Relaxed surfaces of NaMoO3 (Im-3)

Miller indices refer to the conventional cell with roughly a = 7.7 Å. A slab's termination, or an adsorbate's site, needn't be the most stable one. Unless it was free, the lattice is the bulk crystal's, which may come from another functional.

A (111) slab (20 Mo, 20 Na and 60 O atoms), relaxed in r2SCAN with the first 36 atoms held:
100
Lattice="10.8668 0 0 5.4334 9.4109 0 0 0 25.9296" pbc="T T F"
O 8.162 0.143 11.653
O 1.477 2.271 11.653
O 6.662 6.997 11.653
O 11.115 4.712 11.846
O 9.39 6.84 11.846
O 12.095 7.27 11.846
Na 0 0 11.856
Na 5.433 0 11.856
O 4.205 2.141 11.865
O 6.91 2.571 11.865
Na 2.717 4.705 11.856
O 5.185 4.699 11.865
Na 8.15 4.705 11.856
O 9.638 2.414 12.058
O 14.824 7.14 12.058
O 8.139 9.268 12.058
Mo 2.717 1.568 12.965
Mo 8.15 1.568 12.965
Mo 5.433 6.274 12.965
Mo 10.867 6.274 12.965
O 6.662 0.723 13.871
O 2.728 3.28 13.871
O 6.91 5.408 13.871
O 9.39 0.566 14.065
O 1.229 0.996 14.065
Na 5.433 3.137 14.074
Na 10.867 3.137 14.074
O 9.638 5.278 14.083
O 12.343 5.708 14.083
O 5.681 7.849 14.065
Na 8.15 7.842 14.074
O 10.619 7.836 14.083
Na 13.584 7.842 14.074
O 3.957 0.866 14.276
O 8.139 2.994 14.276
O 4.205 5.551 14.276
O 10.89 0.662 7.126
O 3.226 4.589 7.066
O 8.39 5.254 7.083
O 5.052 0.66 7.209
Na 8.264 7.424 7.244
Na 10.406 2.765 7.497
Na 5.435 2.859 7.519
O 5.917 7.448 7.725
O 10.602 7.405 7.834
O 8.026 2.789 7.923
Mo 5.588 8.981 8.475
Mo 10.891 8.984 8.518
Mo 8.02 4.432 8.568
Mo 13.507 4.638 8.684
O 11.862 3.924 9.049
O 12.55 8.784 9.235
O 6.336 4.385 9.316
O 8.153 6.532 9.423
O 7.081 9.109 9.521
O 5.71 1.704 9.588
O 10.531 1.671 9.617
O 15.138 8.475 9.645
Na 8.169 1.378 9.685
O 3.769 3.619 9.683
O 13.586 6.175 9.687
Na 10.645 6.078 9.8
Na 5.292 6.27 9.818
Na 2.954 1.444 9.91
O 9.301 4.153 9.854
O 9.7 8.849 9.899
Mo 10.862 3.049 10.772
Mo 5.424 3.062 10.786
Mo 8.14 7.775 10.795
Mo 13.564 7.87 10.799
Mo 8.139 4.71 15.093
Mo 13.584 4.714 15.136
Mo 5.399 0.024 15.153
Mo 5.51 9.373 15.173
Na 8.176 1.331 16.001
Na 11.053 6.241 15.999
O 8.113 6.547 15.98
O 11.913 3.931 16.106
Na 5.698 6.559 16.14
Na 2.605 1.467 16.18
O 6.471 4.337 16.237
O 12.272 8.498 16.204
O 6.846 8.873 16.313
O 5.895 1.633 16.369
O 10.512 1.596 16.367
O 15.029 8.379 16.357
O 3.766 3.526 16.541
O 13.517 5.995 16.715
O 9.496 9.134 16.746
O 9.043 4.029 16.856
Mo 5.438 3.197 17.187
Mo 10.646 3.204 17.207
Mo 13.575 7.735 17.26
Mo 8.594 7.636 17.363
O 9.93 6.658 17.923
O 7.447 7.448 18.656
O 5.91 3.444 18.837
O 11.01 3.12 18.864
Na 7.85 4.981 18.893
O 13.532 8.056 18.924

A (111) slab (20 Mo, 20 Na and 60 O atoms), relaxed in r2SCAN with the first 40 atoms held:
100
Lattice="10.8668 0 0 5.4334 9.4109 0 0 0 25.7178" pbc="T T F"
Mo 5.433 3.137 10.747
Mo 10.867 3.137 10.747
Mo 8.15 7.842 10.747
Mo 13.584 7.842 10.747
O 8.162 0.143 11.653
O 1.477 2.271 11.653
O 6.662 6.997 11.653
O 11.115 4.712 11.846
O 9.39 6.84 11.846
O 12.095 7.27 11.846
Na 0 0 11.856
Na 5.433 0 11.856
O 4.205 2.141 11.865
O 6.91 2.571 11.865
Na 2.717 4.705 11.856
O 5.185 4.699 11.865
Na 8.15 4.705 11.856
O 9.638 2.414 12.058
O 14.824 7.14 12.058
O 8.139 9.268 12.058
Mo 2.717 1.568 12.965
Mo 8.15 1.568 12.965
Mo 5.433 6.274 12.965
Mo 10.867 6.274 12.965
O 6.662 0.723 13.871
O 2.728 3.28 13.871
O 6.91 5.408 13.871
O 9.39 0.566 14.065
O 1.229 0.996 14.065
Na 5.433 3.137 14.074
Na 10.867 3.137 14.074
O 9.638 5.278 14.083
O 12.343 5.708 14.083
O 5.681 7.849 14.065
Na 8.15 7.842 14.074
O 10.619 7.836 14.083
Na 13.584 7.842 14.074
O 3.957 0.866 14.276
O 8.139 2.994 14.276
O 4.205 5.551 14.276
O 5.831 0.967 7.193
O 3.356 3.878 7.193
O 7.114 4.566 7.193
Na 10.89 2.84 7.279
Na 7.881 7.971 7.279
Na 13.829 8.011 7.279
O 9.446 0.743 7.537
O 1.354 0.859 7.537
Na 5.433 3.137 7.521
O 9.711 4.782 7.545
O 12.737 6.019 7.545
O 5.5 7.809 7.537
O 10.153 8.021 7.545
Mo 0 0 8.305
Mo 13.466 4.736 8.503
Mo 8.235 4.792 8.503
Mo 10.899 9.294 8.503
Na 10.867 6.274 8.894
O 12.022 3.86 9.213
O 8.199 6.48 9.213
O 12.379 8.481 9.213
Na 2.611 1.512 9.663
Na 8.251 1.505 9.663
O 5.739 1.574 9.692
O 10.715 1.59 9.699
O 3.927 3.654 9.692
O 6.634 4.183 9.692
Na 5.438 6.393 9.663
O 14.999 8.485 9.699
O 6.886 8.747 9.699
O 9.195 3.81 9.867
O 13.837 6.058 9.867
O 9.569 8.954 9.867
Mo 0 0 15.13
Mo 8.171 4.714 15.134
Mo 13.566 4.719 15.134
Mo 10.864 9.388 15.134
Na 8.213 1.343 16.03
Na 2.49 1.626 16.03
Na 10.867 6.274 16.01
Na 5.597 6.441 16.03
O 11.991 3.871 16.079
O 8.224 6.501 16.079
O 12.385 8.449 16.079
O 10.568 1.556 16.389
O 15.102 8.375 16.389
O 6.93 8.891 16.389
O 5.972 1.502 16.496
O 3.748 3.488 16.496
O 6.58 4.421 16.496
O 9.262 4.122 16.749
O 13.533 5.96 16.749
O 9.806 8.74 16.749
Mo 5.433 3.137 16.956
Mo 10.743 3.179 17.237
Mo 13.609 7.714 17.237
Mo 8.248 7.929 17.237
O 11.168 3.145 18.877
O 8.006 7.577 18.877
O 13.426 8.099 18.877

A (211) slab (16 Mo, 16 Na and 48 O atoms), relaxed in r2SCAN with the first 30 atoms held:
80
Lattice="6.6545 0 0 0 10.8668 0 0 0 27.9474" pbc="T T F"
Na 2.218 2.717 11.972
Mo 5.545 2.717 11.972
O 2.209 5.681 11.979
Na 2.218 8.15 11.972
Mo 5.545 8.15 11.972
O 2.228 10.619 11.966
O 4.446 4.205 12.545
O 4.234 1.477 12.675
O 4.639 9.638 12.818
O 4.446 6.91 12.975
O 0.202 8.139 13.398
Na 0 0 13.541
Mo 3.327 0 13.541
Na 0 5.433 13.541
Mo 3.327 5.433 13.541
O 6.452 2.728 13.684
O 2.209 3.957 14.107
O 2.016 1.229 14.263
O 2.421 9.39 14.407
O 2.209 6.662 14.536
O 4.427 0.248 15.116
Mo 1.109 2.717 15.109
Na 4.436 2.717 15.109
O 4.446 5.185 15.103
Mo 1.109 8.15 15.109
Na 4.436 8.15 15.109
O 0.009 9.638 15.682
O 6.452 6.91 15.812
O 0.202 4.205 15.955
O 0.009 1.477 16.112
O 3.858 2.695 7.411
O 3.495 8.798 7.415
Na 6.346 2.577 8.2
O 4.498 6.626 8.572
Na 6.503 7.995 8.729
O 6.565 0.372 8.941
O 0.107 4.819 8.928
Mo 3.337 7.898 8.857
Mo 3.353 2.786 9.05
O 1.801 6.952 9.255
O 2.143 9.643 9.477
O 2.288 1.495 9.694
O 2.598 4.297 9.656
O 4.837 2.681 10.069
Mo 0.963 5.394 10.334
Mo 0.978 10.779 10.268
Na 4.461 5.44 10.534
O 4.181 8.354 10.496
Na 4.312 10.749 10.548
O 6.589 9.398 10.931
O 6.39 6.661 11.034
O 0.033 1.25 11.439
O 0.23 3.995 11.381
Na 2.23 10.761 16.433
Na 2.241 5.442 16.525
Mo 5.527 0.004 16.63
O 2.401 2.713 16.603
Mo 5.525 5.44 16.631
O 2.011 8.18 16.966
O 4.409 9.416 17.233
O 4.196 6.636 17.398
O 4.713 3.947 17.7
O 4.458 1.222 17.844
Na 6.542 8.168 17.941
Na 0.148 2.813 18.01
Mo 3.379 2.71 18.21
O 0.079 5.763 18.26
Mo 3.448 8.15 18.313
O 0.093 10.558 18.279
O 2.288 4.208 19.003
O 1.975 1.64 19.195
O 2.6 9.718 19.422
O 4.803 8.117 19.521
Mo 1.242 0.032 19.655
Mo 1.232 5.553 19.667
O 2.344 6.98 19.664
Na 4.742 5.823 19.851
Na 4.831 10.363 20
O 0.195 5.183 21.009
O 0.253 0.073 21.079

A (100) slab (12 Mo, 12 Na and 36 O atoms), relaxed in r2SCAN with the first 20 atoms held:
60
Lattice="7.684 0 0 0 7.684 0 0 0 24.6084" pbc="T T F"
Na 0 0 11.252
Na 3.842 0 11.252
O 2.104 1.754 11.252
O 5.58 1.754 11.252
Na 0 3.842 11.252
Na 3.842 3.842 11.252
O 2.104 5.93 11.252
O 5.58 5.93 11.252
O 0 1.738 13.006
O 1.754 3.842 12.99
O 5.93 3.842 12.99
O 0 5.946 13.006
Mo 1.921 1.921 13.173
Mo 5.763 1.921 13.173
Mo 1.921 5.763 13.173
Mo 5.763 5.763 13.173
O 3.842 2.104 13.34
O 3.842 5.58 13.34
O 2.088 0 13.356
O 5.596 0 13.356
O 1.725 2.12 7.502
O 5.959 2.12 7.502
Na 0 3.842 7.479
Na 3.842 3.842 7.547
O 1.725 5.564 7.502
O 5.959 5.564 7.502
Na 0 0 7.679
Na 3.842 0 7.655
O 2.078 0 9.156
O 5.606 0 9.156
O 3.842 2.099 9.174
O 3.842 5.585 9.174
Mo 1.91 1.936 9.281
Mo 5.774 1.936 9.281
Mo 1.91 5.748 9.281
Mo 5.774 5.748 9.281
O 0 1.731 9.551
O 1.76 3.842 9.58
O 5.924 3.842 9.58
O 0 5.953 9.551
Na 0 0 15.039
Na 0 3.842 15.026
Na 3.842 0 15.139
O 1.757 2.067 15.124
O 5.927 2.067 15.124
Na 3.842 3.842 15.144
O 1.757 5.617 15.124
O 5.927 5.617 15.124
O 1.936 0 16.986
O 5.748 0 16.986
Mo 1.901 1.937 16.952
O 3.842 1.936 16.974
Mo 5.783 1.937 16.952
Mo 1.901 5.747 16.952
O 3.842 5.748 16.974
Mo 5.783 5.747 16.952
O 0 1.897 17.234
O 1.915 3.842 17.221
O 5.769 3.842 17.221
O 0 5.787 17.234

A (110) slab (8 Mo, 8 Na and 24 O atoms), relaxed in r2SCAN with the first 16 atoms held:
40
Lattice="6.6545 0 0 -2.2182 6.274 0 0 0 25.4389" pbc="T T F"
O 2.016 3.28 11.344
Mo 1.109 1.568 11.355
Na 4.436 1.568 11.355
Na 0 4.705 11.355
Mo 3.327 4.705 11.355
O -2.016 6.131 11.367
O -0.202 2.271 12.595
O 2.228 5.708 12.595
O 2.209 0.996 12.843
O 4.234 3.86 12.843
O -0.009 4.712 13.824
Na 0 0 14.072
Mo 3.327 0 14.072
Mo -1.109 3.137 14.072
Na 2.218 3.137 14.072
O 4.446 1.562 14.32
O 2.593 0.184 7.305
O 5.127 3.768 7.305
Na -1.965 6.095 8.302
O 4.526 1.505 8.61
Na 2.383 3.02 8.82
Mo -1.031 3.082 8.803
Mo 1.187 6.219 8.803
O 0.209 4.558 9.12
O 0.365 1.934 9.459
O 2.734 5.285 9.459
O 2.582 0.744 10.246
O 4.596 3.591 10.246
O 0.365 2.246 15.133
O 2.441 5.181 15.133
O 2.55 0.274 15.97
O 5.028 3.779 15.97
O 2.601 2.866 16.453
O 6.62 0.024 16.559
Mo 1.213 1.506 16.583
Mo 3.421 4.629 16.583
Na 4.581 1.466 16.725
Na 0.334 4.47 17.159
O 0.633 2.12 18.088
O 2.649 4.97 18.088
